Crystal record: Ca2IrPt3 (R-3m)

Ca2IrPt3 was built from Ca2RhPt3 (R-3m; itself a constructed crystal) by replacing Rh by Ir.

The geometry is from r2SCAN (our DFT code, 500 eV cutoff) under symmetry constraints. Values from the hybrid HSE06 (our DFT code), PBEsol (our DFT code) and the machine-learned potential PET-OMat-S follow a separate relaxation.

Computing times, on virtual CPUs of a shared AMD EPYC server
Method | k-points | One run
r2SCAN (our DFT code) | 9×9×9 | 47 s on 1 CPU
r2SCAN (VASP) | 9×9×9 | not given
PBEsol (our DFT code) | 9×9×9 | 33 s on 1 CPU
r2SCAN+SOC (VASP) | 9×9×9 | not given
SCAN+rVV10 (VASP) | 9×9×9 | not given
r2SCAN (our DFT code, second run) | 9×9×9 | 37 s on 1 CPU
HSE06 (our DFT code) | 7×7×7 | 30 s on 6 CPUs
HISS (our DFT code) | 7×7×7 | 32 s on 6 CPUs
PET-OMat-S | n/a | under 1 s on 1 CPU
One run is the wall time to compute the 6-atom cell from scratch, at fixed geometry with those k-points, plus any analysis of its bands, orbitals and charges, which differs between methods.

HSE06 tends to make a metal's bands too wide and its moments too large, so a GGA is often nearer to measurement. The density of states is a broadened average over interpolated bands, and can be 20% or more from the value at the Fermi level itself.

The crystal is trigonal (R-3m). Its primitive cell in fractional coordinates:
a, b, c = 5.376, 5.376, 5.376 Å; α, β, γ = 60.18°, 60.18°, 60.18°
Ca 0.3737 0.3737 0.3737
Ca 0.6263 0.6263 0.6263
Ir 0 0 0
Pt 0 0 0.5
Pt 0.5 0 0
Pt 0 0.5 0

Formation energy (eV/atom): r2SCAN gives −0.896, HSE06 gives −0.859, PBEsol gives −0.789, PET-OMat-S gives −0.822
Volume per atom (Å³): r2SCAN gives 18.39, HSE06 gives 18.37, PBEsol gives 18.06, PET-OMat-S gives 18.77
Bulk modulus (GPa): HSE06 gives 155, PBEsol gives 161, PET-OMat-S gives 138
Density of states at E_F (states/eV per atom): r2SCAN gives 0.38, HSE06 gives 0.29, PBEsol gives 0.42
Shear modulus (GPa): HSE06 gives 77, PBEsol gives 78, PET-OMat-S gives 68
Debye temperature from elasticity (K): HSE06 gives 307, PBEsol gives 308, PET-OMat-S gives 289
Highest phonon at Γ (cm⁻¹): r2SCAN gives 224, HSE06 gives 222, PBEsol gives 229, PET-OMat-S gives 216

It has no band gap in r2SCAN, and the states at the Fermi level are mainly Pt d and Ir d. It has none in HSE06 or HISS either.

At 0 K, r2SCAN finds no imaginary vibration at the zone centre.